Relaxed crystal structures

Zr2TaGe2 (P4/mbm), relaxed in r2SCAN:
{"group": "P4/mbm", "cell": {"a": 6.967, "c": 3.783}, "sites": [["Zr", "4g", 0.1731, 0.6731, 0], ["Ta", "2b", 0, 0, 0.5], ["Ge", "4h", 0.3696, 0.8696, 0.5]]}
